Relaxed structures from a DFT study of the etch step (*O)3Si(OH) + HCl(g) → (*O)2SiCl(OH) + *OH (HCl breaking the Si-O back bond) on amorphous SiO2 with 1.4 free OH per nm²

They can include metastable forms, forms that only their symmetry keeps from distorting, and reference structures, such as a clean host or a free molecule. Many lattices were held, and may come from another functional. Learned potentials proposed many of the starting structures, and made any amorphous part.

A slab (1 Cl, 9 H, 58 O and 29 Si atoms), relaxed in r2SCAN+rVV10 with the first 34 atoms held:
97
Lattice="12.0481 0 0 -0.1842 12.0409 0 0 0 25" pbc="T T F"
H 6.495 8.504 6
H 1.397 2.37 6.221
H 5.891 4.253 6.189
H 11.44 11.547 6.235
O 0.269 11.591 6.618
O 0.771 2.226 6.933
O 8.161 3.645 7.092
H 10.633 4.226 7.212
Si 6.606 3.958 7.436
Si 6.571 8.685 7.449
Si 0.771 0.764 7.654
O 7.192 10.182 7.744
H 2.94 4.14 7.884
Si 9.444 3.98 8.027
O 5.941 2.668 8.148
O 7.549 7.546 8.092
O 5.076 8.57 8.086
O 2.237 0.405 8.21
O 6.488 5.182 8.481
O 9.145 0.083 8.704
O 11.695 0.874 8.784
O 9.067 5.368 8.81
O 3.884 10.753 8.875
O 9.703 2.679 8.951
Si 7.654 6.183 8.968
Si 7.948 10.878 9.001
Si 3.326 0.06 9.347
Si 10.2 1.178 9.301
Si 4.285 9.267 9.312
O 8.806 9.659 9.647
O 2.968 8.441 9.835
O 6.863 11.426 10.101
O 5.329 9.28 10.562
O 2.308 11.819 10.685
Si 2.977 4.294 9.355
O 3.065 5.887 9.521
Si 5.338 2.507 9.633
O 4.485 1.141 9.652
O 4.335 3.7 10.007
O 1.744 3.635 10.201
O 6.594 2.64 10.644
O 7.402 6.398 10.556
Si 2.861 7.041 10.606
O 10.46 1.077 10.873
O 1.405 6.799 11.279
Si 9.114 9.525 11.275
O 9.172 3.248 11.54
O 4.097 7.12 11.666
O 10.534 10.167 11.707
Si 7.071 11.62 11.681
Si 7.737 2.517 11.752
Si 1.378 3.324 11.765
O 9.021 7.996 11.786
O 8.116 0.938 11.868
Si 10.461 2.302 11.921
O 11.817 3.156 11.884
Si 7.741 7.013 12.018
Si 5.049 8.418 11.955
O 7.964 10.344 12.088
Si 2.032 0.298 12.162
O 2.104 1.936 12.229
O 6.456 7.874 12.514
O 0.309 11.928 12.488
O 5.789 11.924 12.638
O 1.797 4.629 12.671
Si 1.212 6.165 12.766
O 4.309 9.391 13.005
Si 11.347 10.757 12.989
O 7.219 2.979 13.187
O 8.073 5.899 13.153
O 10.2 1.611 13.344
O 2.822 11.64 13.257
O 11.749 6.105 13.356
O 0.242 9.562 13.535
O 1.95 7.307 13.687
Si 3.604 10.432 14.022
O 10.254 11.323 14.117
Si 9.329 0.504 14.201
Si 6.25 0.074 14.273
O 7.689 11.721 14.313
Si 1.2 8.579 14.411
Si 7.517 2.649 14.745
Si 8.282 5.687 14.761
O 2.468 9.559 14.87
O 4.849 11.172 14.864
O 6.251 1.575 14.982
Si 11.435 6.333 14.963
O 9.827 6.084 15.132
O 8.813 1.733 15.256
O 7.857 4.156 15.289
O 0.075 7.801 15.349
O 7.276 6.724 15.487
O 0.186 5.278 15.88
H 11.786 4.48 16.197
H 9.91 2.431 16.371
H 7.152 6.668 16.436
Cl 10.758 2.814 17.3

A slab (1 Cl, 9 H, 58 O and 29 Si atoms), relaxed in r2SCAN+rVV10 with the first 34 atoms held:
97
Lattice="12.0481 0 0 -0.1842 12.0409 0 0 0 25" pbc="T T F"
H 6.495 8.504 6
H 1.397 2.37 6.221
H 5.891 4.253 6.189
H 11.44 11.547 6.235
O 0.269 11.591 6.618
O 0.771 2.226 6.933
O 8.161 3.645 7.092
H 10.633 4.226 7.212
Si 6.606 3.958 7.436
Si 6.571 8.685 7.449
Si 0.771 0.764 7.654
O 7.192 10.182 7.744
H 2.94 4.14 7.884
Si 9.444 3.98 8.027
O 5.941 2.668 8.148
O 7.549 7.546 8.092
O 5.076 8.57 8.086
O 2.237 0.405 8.21
O 6.488 5.182 8.481
O 9.145 0.083 8.704
O 11.695 0.874 8.784
O 9.067 5.368 8.81
O 3.884 10.753 8.875
O 9.703 2.679 8.951
Si 7.654 6.183 8.968
Si 7.948 10.878 9.001
Si 3.326 0.06 9.347
Si 10.2 1.178 9.301
Si 4.285 9.267 9.312
O 8.806 9.659 9.647
O 2.968 8.441 9.835
O 6.863 11.426 10.101
O 5.329 9.28 10.562
O 2.308 11.819 10.685
Si 2.944 4.258 9.356
O 2.959 5.859 9.482
O 4.484 1.148 9.651
Si 5.347 2.514 9.659
O 4.33 3.713 9.998
O 1.732 3.558 10.212
O 7.377 6.373 10.562
Si 2.859 7.016 10.576
O 6.534 2.619 10.778
O 10.331 1.024 10.883
Si 9.241 9.529 11.216
O 1.43 6.8 11.317
O 4.175 7.012 11.545
O 9.089 7.985 11.601
O 10.68 10.095 11.649
O 9.076 3.16 11.694
Si 7.079 11.52 11.683
Si 1.328 3.241 11.773
O 11.764 3.04 11.886
Si 7.777 7.105 11.945
Si 5.027 8.363 11.9
Si 10.385 2.204 11.996
Si 7.613 2.51 11.981
O 8.144 10.376 12.049
O 7.916 0.901 12.135
Si 2.062 0.234 12.196
O 2.084 1.877 12.268
O 6.484 7.959 12.467
O 5.774 11.453 12.623
O 0.363 11.821 12.563
O 1.741 4.565 12.658
Si 1.233 6.121 12.784
O 4.108 9.196 12.916
Si 11.386 10.643 13.017
O 8.208 6.221 13.238
O 2.882 11.558 13.268
O 10.186 1.432 13.381
O 7.145 3.01 13.443
O 11.785 6.115 13.423
O 0.24 9.412 13.568
O 2.01 7.216 13.727
Si 3.571 10.266 13.997
O 10.24 11.164 14.097
Si 9.256 0.31 14.19
Si 6.069 11.649 14.244
Si 1.253 8.492 14.45
H 8.198 9.265 14.396
O 7.69 11.317 14.381
O 8.831 8.543 14.498
Si 8.591 6.962 14.648
O 6.045 1.102 14.809
Si 7.201 2.255 14.909
O 2.46 9.49 14.922
O 4.88 10.728 14.876
Si 11.549 6.346 15.038
O 8.614 1.465 15.194
O 9.953 6.371 15.266
O 0.261 7.734 15.512
O 0.134 5.083 15.824
H 6.958 4.227 15.961
Cl 7.074 6.557 15.962
O 6.869 3.276 16.093
H 0.603 5.237 16.645

A slab (1 Cl, 9 H, 58 O and 29 Si atoms), relaxed in r2SCAN+rVV10 with the first 34 atoms held:
97
Lattice="12.0481 0 0 -0.1842 12.0409 0 0 0 25" pbc="T T F"
H 6.495 8.504 6
H 1.397 2.37 6.221
H 5.891 4.253 6.189
H 11.44 11.547 6.235
O 0.269 11.591 6.618
O 0.771 2.226 6.933
O 8.161 3.645 7.092
H 10.633 4.226 7.212
Si 6.606 3.958 7.436
Si 6.571 8.685 7.449
Si 0.771 0.764 7.654
O 7.192 10.182 7.744
H 2.94 4.14 7.884
Si 9.444 3.98 8.027
O 5.941 2.668 8.148
O 7.549 7.546 8.092
O 5.076 8.57 8.086
O 2.237 0.405 8.21
O 6.488 5.182 8.481
O 9.145 0.083 8.704
O 11.695 0.874 8.784
O 9.067 5.368 8.81
O 3.884 10.753 8.875
O 9.703 2.679 8.951
Si 7.654 6.183 8.968
Si 7.948 10.878 9.001
Si 3.326 0.06 9.347
Si 10.2 1.178 9.301
Si 4.285 9.267 9.312
O 8.806 9.659 9.647
O 2.968 8.441 9.835
O 6.863 11.426 10.101
O 5.329 9.28 10.562
O 2.308 11.819 10.685
Si 3.071 4.288 9.359
O 3.16 5.882 9.514
O 4.482 1.132 9.639
Si 5.38 2.454 9.633
O 4.434 3.689 10.033
O 1.837 3.635 10.197
O 7.37 6.402 10.547
O 6.701 2.356 10.575
Si 2.872 7.028 10.591
O 10.381 1.062 10.878
O 1.401 6.75 11.213
Si 9.114 9.49 11.256
O 9.145 3.207 11.59
O 10.555 10.11 11.604
O 11.822 3.186 11.73
Si 1.395 3.329 11.738
O 4.086 7.117 11.674
Si 7.039 11.564 11.707
Si 7.72 2.483 11.795
O 9.001 7.969 11.779
Si 10.496 2.313 11.903
Si 7.705 7.007 12.013
Si 5.022 8.425 11.961
Si 1.986 0.291 12.148
O 7.964 10.31 12.078
O 8.162 0.873 12.195
O 2.073 1.928 12.215
O 0.255 11.922 12.416
O 6.437 7.893 12.52
O 5.728 11.891 12.594
O 1.764 4.628 12.668
Si 1.156 6.16 12.716
Si 11.266 10.772 12.914
O 4.251 9.384 12.996
O 6.982 3.081 13.058
O 8.014 5.888 13.134
O 10.364 1.637 13.343
O 11.68 6.082 13.273
O 2.742 11.617 13.252
O 1.849 7.338 13.619
O 0.128 9.607 13.57
Si 9.112 0.541 13.92
O 10.04 11.336 13.87
Si 3.514 10.408 14.017
Si 6.148 0.049 14.263
Si 1.093 8.581 14.387
O 7.545 11.645 14.376
H 11.518 1.887 14.455
Si 7.312 2.707 14.619
Si 8.197 5.684 14.755
O 4.748 11.154 14.85
O 6.08 1.597 14.861
O 8.637 1.818 14.888
Si 11.372 6.29 14.891
O 2.379 9.534 14.853
O 9.767 6.039 15.075
O 7.642 4.191 15.216
Cl 0.445 2.063 15.345
O -0.025 7.766 15.301
O 7.254 6.684 15.603
H 0.055 4.297 15.704
H 7.523 7.601 15.693
O 0.165 5.255 15.792

A slab (1 Cl, 9 H, 58 O and 29 Si atoms), relaxed in r2SCAN+rVV10 with the first 34 atoms held:
97
Lattice="12.0481 0 0 -0.1842 12.0409 0 0 0 25" pbc="T T F"
H 6.495 8.504 6
H 1.397 2.37 6.221
H 5.891 4.253 6.189
H 11.44 11.547 6.235
O 0.269 11.591 6.618
O 0.771 2.226 6.933
O 8.161 3.645 7.092
H 10.633 4.226 7.212
Si 6.606 3.958 7.436
Si 6.571 8.685 7.449
Si 0.771 0.764 7.654
O 7.192 10.182 7.744
H 2.94 4.14 7.884
Si 9.444 3.98 8.027
O 5.941 2.668 8.148
O 7.549 7.546 8.092
O 5.076 8.57 8.086
O 2.237 0.405 8.21
O 6.488 5.182 8.481
O 9.145 0.083 8.704
O 11.695 0.874 8.784
O 9.067 5.368 8.81
O 3.884 10.753 8.875
O 9.703 2.679 8.951
Si 7.654 6.183 8.968
Si 7.948 10.878 9.001
Si 3.326 0.06 9.347
Si 10.2 1.178 9.301
Si 4.285 9.267 9.312
O 8.806 9.659 9.647
O 2.968 8.441 9.835
O 6.863 11.426 10.101
O 5.329 9.28 10.562
O 2.308 11.819 10.685
Si 3.062 4.285 9.36
O 3.143 5.879 9.518
O 4.48 1.134 9.641
Si 5.376 2.459 9.632
O 4.428 3.692 10.031
O 1.833 3.62 10.199
O 7.369 6.401 10.548
O 6.692 2.376 10.58
Si 2.867 7.03 10.593
O 10.385 1.058 10.878
O 1.398 6.758 11.223
Si 9.116 9.49 11.256
O 9.152 3.204 11.583
O 10.559 10.105 11.604
O 11.818 3.174 11.74
Si 1.386 3.322 11.741
O 4.086 7.115 11.671
Si 7.042 11.565 11.705
Si 7.728 2.482 11.787
O 9.002 7.969 11.779
Si 10.493 2.296 11.924
Si 7.706 7.007 12.011
Si 5.024 8.423 11.958
Si 1.989 0.288 12.15
O 7.967 10.31 12.078
O 8.149 0.874 12.176
O 2.068 1.926 12.237
O 0.261 11.914 12.42
O 6.437 7.891 12.52
O 5.729 11.88 12.597
O 1.759 4.625 12.665
Si 1.158 6.159 12.722
Si 11.273 10.762 12.914
O 4.255 9.382 12.996
O 7.007 3.076 13.066
O 8.014 5.888 13.136
O 11.686 6.093 13.288
O 2.75 11.619 13.255
O 10.333 1.627 13.353
O 1.865 7.328 13.629
O 0.146 9.595 13.557
Si 9.149 0.538 13.922
O 10.052 11.31 13.881
Si 3.524 10.409 14.017
Si 6.16 0.045 14.259
Si 1.108 8.578 14.386
O 7.563 11.66 14.369
Si 7.315 2.705 14.625
Si 8.196 5.687 14.756
O 6.089 1.594 14.862
O 8.642 1.808 14.941
Si 11.368 6.3 14.903
O 2.39 9.535 14.855
O 4.761 11.151 14.851
O 9.761 6.053 15.083
O 7.662 4.185 15.225
O -0.008 7.769 15.306
O 7.237 6.674 15.603
H 7.479 7.6 15.674
O 0.136 5.243 15.8
H 9.957 2.342 15.962
H 11.79 4.388 16.029
Cl 10.952 2.477 16.806

A slab (1 Cl, 9 H, 58 O and 29 Si atoms), relaxed in r2SCAN+rVV10 with the first 34 atoms held:
97
Lattice="12.0481 0 0 -0.1842 12.0409 0 0 0 25" pbc="T T F"
H 6.495 8.504 6
H 1.397 2.37 6.221
H 5.891 4.253 6.189
H 11.44 11.547 6.235
O 0.269 11.591 6.618
O 0.771 2.226 6.933
O 8.161 3.645 7.092
H 10.633 4.226 7.212
Si 6.606 3.958 7.436
Si 6.571 8.685 7.449
Si 0.771 0.764 7.654
O 7.192 10.182 7.744
H 2.94 4.14 7.884
Si 9.444 3.98 8.027
O 5.941 2.668 8.148
O 7.549 7.546 8.092
O 5.076 8.57 8.086
O 2.237 0.405 8.21
O 6.488 5.182 8.481
O 9.145 0.083 8.704
O 11.695 0.874 8.784
O 9.067 5.368 8.81
O 3.884 10.753 8.875
O 9.703 2.679 8.951
Si 7.654 6.183 8.968
Si 7.948 10.878 9.001
Si 3.326 0.06 9.347
Si 10.2 1.178 9.301
Si 4.285 9.267 9.312
O 8.806 9.659 9.647
O 2.968 8.441 9.835
O 6.863 11.426 10.101
O 5.329 9.28 10.562
O 2.308 11.819 10.685
Si 2.982 4.294 9.355
O 3.069 5.888 9.518
Si 5.341 2.505 9.634
O 4.485 1.141 9.652
O 4.339 3.7 10.006
O 1.749 3.64 10.205
O 6.599 2.634 10.642
O 7.387 6.407 10.55
Si 2.864 7.039 10.605
O 10.457 1.072 10.871
O 1.409 6.792 11.281
Si 9.113 9.531 11.276
O 9.171 3.244 11.54
O 4.102 7.119 11.661
O 10.529 10.169 11.722
Si 7.068 11.622 11.683
Si 7.734 2.519 11.76
Si 1.374 3.322 11.765
O 9.018 7.998 11.784
O 8.114 0.938 11.879
Si 10.459 2.297 11.92
O 11.813 3.156 11.873
Si 7.74 7.012 12.005
Si 5.05 8.417 11.955
O 7.955 10.338 12.087
Si 2.031 0.295 12.162
O 2.098 1.934 12.231
O 6.458 7.871 12.532
O 0.311 11.92 12.496
O 5.785 11.92 12.64
O 1.783 4.624 12.682
Si 1.213 6.165 12.771
O 4.316 9.383 13.016
Si 11.336 10.765 13.008
O 8.083 5.894 13.129
O 7.213 2.991 13.187
O 10.219 1.602 13.34
O 2.825 11.637 13.255
O 11.747 6.107 13.364
O 0.22 9.564 13.566
O 1.941 7.318 13.684
Si 3.608 10.434 14.024
O 10.245 11.331 14.133
Si 9.319 0.525 14.217
Si 6.253 0.08 14.276
O 7.686 11.707 14.321
Si 1.2 8.584 14.42
Si 7.519 2.653 14.747
Cl 4.546 5.026 14.749
Si 8.272 5.68 14.742
O 2.47 9.563 14.873
O 4.854 11.166 14.866
O 6.245 1.578 14.977
Si 11.409 6.359 14.959
O 9.788 6.177 15.109
O 8.805 1.747 15.236
H 5.489 5.782 15.222
O 7.869 4.172 15.277
H 7.221 7.559 15.396
O 0.088 7.791 15.372
O 7.202 6.611 15.556
O 0.082 5.266 15.912
H 11.71 4.409 16.016

A slab (1 Cl, 9 H, 58 O and 29 Si atoms), relaxed in r2SCAN+rVV10 with the first 34 atoms held:
97
Lattice="12.0481 0 0 -0.1842 12.0409 0 0 0 25" pbc="T T F"
H 6.495 8.504 6
H 1.397 2.37 6.221
H 5.891 4.253 6.189
H 11.44 11.547 6.235
O 0.269 11.591 6.618
O 0.771 2.226 6.933
O 8.161 3.645 7.092
H 10.633 4.226 7.212
Si 6.606 3.958 7.436
Si 6.571 8.685 7.449
Si 0.771 0.764 7.654
O 7.192 10.182 7.744
H 2.94 4.14 7.884
Si 9.444 3.98 8.027
O 5.941 2.668 8.148
O 7.549 7.546 8.092
O 5.076 8.57 8.086
O 2.237 0.405 8.21
O 6.488 5.182 8.481
O 9.145 0.083 8.704
O 11.695 0.874 8.784
O 9.067 5.368 8.81
O 3.884 10.753 8.875
O 9.703 2.679 8.951
Si 7.654 6.183 8.968
Si 7.948 10.878 9.001
Si 3.326 0.06 9.347
Si 10.2 1.178 9.301
Si 4.285 9.267 9.312
O 8.806 9.659 9.647
O 2.968 8.441 9.835
O 6.863 11.426 10.101
O 5.329 9.28 10.562
O 2.308 11.819 10.685
Si 2.977 4.294 9.355
O 3.065 5.886 9.521
Si 5.338 2.507 9.633
O 4.485 1.141 9.652
O 4.335 3.699 10.007
O 1.744 3.634 10.201
O 6.595 2.64 10.644
O 7.402 6.399 10.556
Si 2.861 7.041 10.605
O 10.46 1.077 10.872
O 1.405 6.799 11.278
Si 9.113 9.525 11.276
O 9.172 3.248 11.541
O 4.097 7.119 11.665
O 10.533 10.167 11.708
Si 7.071 11.62 11.681
Si 7.738 2.517 11.752
Si 1.378 3.323 11.765
O 9.021 7.996 11.787
O 8.117 0.937 11.867
Si 10.461 2.301 11.922
O 11.817 3.156 11.886
Si 7.74 7.013 12.018
Si 5.049 8.419 11.955
O 7.962 10.342 12.088
Si 2.032 0.297 12.162
O 2.104 1.936 12.229
O 6.455 7.874 12.514
O 0.309 11.927 12.489
O 5.789 11.923 12.639
O 1.798 4.628 12.67
Si 1.213 6.165 12.766
O 4.308 9.391 13.005
Si 11.347 10.757 12.991
O 7.218 2.977 13.187
O 8.069 5.898 13.153
O 10.2 1.609 13.345
O 2.821 11.639 13.258
O 11.751 6.104 13.354
O 0.241 9.562 13.537
O 1.951 7.307 13.687
Si 3.603 10.431 14.023
O 10.254 11.321 14.118
Si 9.329 0.503 14.203
Si 6.25 0.073 14.273
O 7.689 11.72 14.313
Si 1.2 8.578 14.412
Si 7.517 2.648 14.745
Si 8.284 5.686 14.76
O 2.468 9.559 14.871
O 4.849 11.171 14.863
O 6.25 1.574 14.984
Si 11.437 6.33 14.962
O 9.83 6.081 15.13
O 8.812 1.732 15.256
O 7.858 4.154 15.287
O 0.076 7.798 15.349
O 7.281 6.723 15.49
O 0.188 5.274 15.879
H 11.782 4.482 16.204
H 9.909 2.446 16.377
H 7.213 6.708 16.446
Cl 10.748 2.835 17.31

A slab (1 Cl, 9 H, 58 O and 29 Si atoms), relaxed in r2SCAN+rVV10 with the first 34 atoms held:
97
Lattice="12.0481 0 0 -0.1842 12.0409 0 0 0 25" pbc="T T F"
H 6.495 8.504 6
H 1.397 2.37 6.221
H 5.891 4.253 6.189
H 11.44 11.547 6.235
O 0.269 11.591 6.618
O 0.771 2.226 6.933
O 8.161 3.645 7.092
H 10.633 4.226 7.212
Si 6.606 3.958 7.436
Si 6.571 8.685 7.449
Si 0.771 0.764 7.654
O 7.192 10.182 7.744
H 2.94 4.14 7.884
Si 9.444 3.98 8.027
O 5.941 2.668 8.148
O 7.549 7.546 8.092
O 5.076 8.57 8.086
O 2.237 0.405 8.21
O 6.488 5.182 8.481
O 9.145 0.083 8.704
O 11.695 0.874 8.784
O 9.067 5.368 8.81
O 3.884 10.753 8.875
O 9.703 2.679 8.951
Si 7.654 6.183 8.968
Si 7.948 10.878 9.001
Si 3.326 0.06 9.347
Si 10.2 1.178 9.301
Si 4.285 9.267 9.312
O 8.806 9.659 9.647
O 2.968 8.441 9.835
O 6.863 11.426 10.101
O 5.329 9.28 10.562
O 2.308 11.819 10.685
Si 2.941 4.258 9.356
O 2.954 5.859 9.483
O 4.484 1.148 9.651
Si 5.346 2.516 9.66
O 4.327 3.714 9.997
O 1.729 3.556 10.212
O 7.378 6.374 10.562
Si 2.858 7.016 10.577
O 6.531 2.626 10.78
O 10.331 1.024 10.883
Si 9.242 9.532 11.216
O 1.43 6.801 11.32
O 4.176 7.012 11.544
O 9.09 7.988 11.602
O 9.076 3.161 11.695
O 10.682 10.097 11.651
Si 7.079 11.521 11.683
Si 1.327 3.24 11.774
O 11.763 3.037 11.89
Si 7.778 7.106 11.944
Si 5.027 8.363 11.9
Si 10.382 2.202 11.997
Si 7.612 2.512 11.982
O 8.146 10.379 12.049
O 7.911 0.903 12.129
Si 2.063 0.235 12.197
O 2.085 1.877 12.268
O 6.484 7.959 12.467
O 5.775 11.45 12.624
O 0.365 11.822 12.566
O 1.74 4.565 12.657
Si 1.234 6.121 12.786
O 4.108 9.194 12.916
Si 11.39 10.642 13.018
O 8.21 6.219 13.235
O 2.884 11.558 13.268
O 10.181 1.426 13.38
O 7.151 3.007 13.449
O 11.787 6.115 13.428
O 0.246 9.41 13.565
O 2.014 7.214 13.73
Si 3.572 10.265 13.998
O 10.246 11.161 14.102
Si 9.26 0.305 14.197
Si 6.071 11.646 14.245
H 8.191 9.253 14.396
O 7.694 11.315 14.379
Si 1.257 8.492 14.45
O 8.828 8.536 14.509
Si 8.592 6.953 14.649
O 6.049 1.097 14.811
Si 7.206 2.25 14.914
O 2.461 9.49 14.923
O 4.883 10.725 14.876
Si 11.552 6.347 15.043
O 8.618 1.459 15.202
O 9.956 6.365 15.265
O 0.263 7.736 15.513
O 0.137 5.091 15.84
H 6.96 4.22 15.97
Cl 7.073 6.537 15.957
O 6.87 3.268 16.098
H 0.651 5.256 16.632

A slab (1 Cl, 9 H, 58 O and 29 Si atoms), relaxed in r2SCAN+rVV10 with the first 34 atoms held:
97
Lattice="12.0481 0 0 -0.1842 12.0409 0 0 0 25" pbc="T T F"
H 6.495 8.504 6
H 1.397 2.37 6.221
H 5.891 4.253 6.189
H 11.44 11.547 6.235
O 0.269 11.591 6.618
O 0.771 2.226 6.933
O 8.161 3.645 7.092
H 10.633 4.226 7.212
Si 6.606 3.958 7.436
Si 6.571 8.685 7.449
Si 0.771 0.764 7.654
O 7.192 10.182 7.744
H 2.94 4.14 7.884
Si 9.444 3.98 8.027
O 5.941 2.668 8.148
O 7.549 7.546 8.092
O 5.076 8.57 8.086
O 2.237 0.405 8.21
O 6.488 5.182 8.481
O 9.145 0.083 8.704
O 11.695 0.874 8.784
O 9.067 5.368 8.81
O 3.884 10.753 8.875
O 9.703 2.679 8.951
Si 7.654 6.183 8.968
Si 7.948 10.878 9.001
Si 3.326 0.06 9.347
Si 10.2 1.178 9.301
Si 4.285 9.267 9.312
O 8.806 9.659 9.647
O 2.968 8.441 9.835
O 6.863 11.426 10.101
O 5.329 9.28 10.562
O 2.308 11.819 10.685
Si 2.942 4.258 9.357
O 2.958 5.859 9.482
O 4.485 1.148 9.651
Si 5.346 2.515 9.66
O 4.328 3.713 9.998
O 1.73 3.556 10.212
O 7.378 6.373 10.562
Si 2.858 7.016 10.576
O 6.531 2.624 10.781
O 10.331 1.024 10.883
Si 9.242 9.531 11.215
O 1.43 6.798 11.317
O 4.175 7.013 11.544
O 9.089 7.987 11.604
O 10.682 10.095 11.647
O 9.076 3.16 11.695
Si 7.079 11.52 11.683
Si 1.328 3.24 11.774
O 11.764 3.038 11.893
Si 7.776 7.107 11.945
Si 5.025 8.364 11.901
Si 10.384 2.202 11.998
Si 7.613 2.511 11.982
O 8.146 10.379 12.048
O 7.913 0.902 12.131
Si 2.062 0.234 12.197
O 2.086 1.877 12.267
O 6.483 7.961 12.467
O 5.774 11.453 12.623
O 0.363 11.823 12.563
O 1.746 4.564 12.656
Si 1.241 6.121 12.786
O 4.107 9.197 12.916
Si 11.391 10.64 13.015
O 8.205 6.224 13.24
O 2.88 11.557 13.269
O 10.182 1.427 13.381
O 7.153 3.006 13.45
O 11.798 6.109 13.433
O 0.248 9.41 13.56
O 2.019 7.217 13.725
Si 3.567 10.264 14
O 10.244 11.157 14.098
Si 9.26 0.3 14.192
Si 6.068 11.648 14.244
Si 1.253 8.486 14.45
H 8.187 9.268 14.387
O 7.691 11.313 14.376
O 8.816 8.546 14.511
Si 8.574 6.965 14.654
O 6.055 1.1 14.813
Si 7.215 2.249 14.914
O 2.457 9.487 14.924
O 4.879 10.728 14.876
Si 11.532 6.339 15.041
O 8.623 1.451 15.205
O 9.935 6.377 15.28
O 0.251 7.726 15.496
O 0.111 5.079 15.833
H 6.895 4.226 15.936
Cl 7.048 6.554 15.954
O 6.921 3.276 16.102
H 11.715 4.733 16.609

A slab (1 Cl, 9 H, 58 O and 29 Si atoms), relaxed in r2SCAN+rVV10 with the first 34 atoms held:
97
Lattice="12.0481 0 0 -0.1842 12.0409 0 0 0 25" pbc="T T F"
H 6.495 8.504 6
H 1.397 2.37 6.221
H 5.891 4.253 6.189
H 11.44 11.547 6.236
O 0.269 11.59 6.618
O 0.771 2.226 6.933
O 8.161 3.645 7.092
H 10.634 4.226 7.212
Si 6.606 3.958 7.436
Si 6.571 8.685 7.449
Si 0.771 0.764 7.654
O 7.192 10.182 7.744
H 2.94 4.14 7.884
Si 9.444 3.98 8.027
O 5.941 2.668 8.148
O 7.549 7.546 8.092
O 5.076 8.57 8.086
O 2.237 0.405 8.21
O 6.488 5.182 8.481
O 9.145 0.083 8.704
O 11.695 0.874 8.784
O 9.067 5.368 8.81
O 3.884 10.753 8.875
O 9.703 2.679 8.951
Si 7.654 6.183 8.968
Si 7.948 10.878 9
Si 3.326 0.06 9.346
Si 10.2 1.178 9.301
Si 4.285 9.267 9.312
O 8.806 9.659 9.647
O 2.968 8.441 9.835
O 6.863 11.426 10.101
O 5.329 9.28 10.562
O 2.308 11.819 10.685
Si 2.945 4.26 9.357
O 2.96 5.86 9.482
O 4.484 1.148 9.651
Si 5.347 2.514 9.66
O 4.33 3.713 9.999
O 1.732 3.56 10.213
O 7.376 6.374 10.561
Si 2.858 7.016 10.578
O 6.533 2.617 10.78
O 10.333 1.025 10.884
Si 9.242 9.529 11.215
O 1.43 6.792 11.318
O 4.175 7.013 11.546
O 9.089 7.985 11.601
O 10.683 10.093 11.645
O 9.076 3.16 11.696
Si 7.081 11.52 11.683
Si 1.33 3.243 11.774
O 11.764 3.042 11.891
Si 7.775 7.105 11.943
Si 5.026 8.364 11.902
Si 10.386 2.205 11.996
Si 7.613 2.51 11.983
O 8.148 10.379 12.048
O 7.921 0.901 12.137
Si 2.062 0.234 12.196
O 2.084 1.878 12.268
O 6.483 7.961 12.468
O 5.776 11.455 12.623
O 0.363 11.823 12.562
O 1.741 4.563 12.664
Si 1.237 6.123 12.79
O 4.108 9.199 12.915
Si 11.39 10.641 13.013
O 8.205 6.216 13.233
O 2.882 11.561 13.269
O 10.191 1.437 13.385
O 7.146 3.008 13.446
O 11.794 6.112 13.441
O 0.245 9.413 13.565
O 2.017 7.221 13.723
Si 3.569 10.266 13.999
O 10.24 11.163 14.089
Si 9.256 0.306 14.185
Si 6.069 11.648 14.245
H 8.204 9.255 14.409
O 7.691 11.315 14.38
Si 1.256 8.491 14.451
O 8.835 8.53 14.502
Si 8.583 6.95 14.648
O 6.05 1.101 14.812
Si 7.205 2.253 14.912
O 2.459 9.493 14.923
O 4.881 10.728 14.875
Si 11.544 6.35 15.059
O 8.62 1.461 15.194
O 9.942 6.348 15.265
O 0.261 7.733 15.504
O 0.158 5.174 15.947
Cl 7.056 6.55 15.949
H 6.913 4.229 15.953
H 11.738 4.34 16.027
O 6.903 3.275 16.1
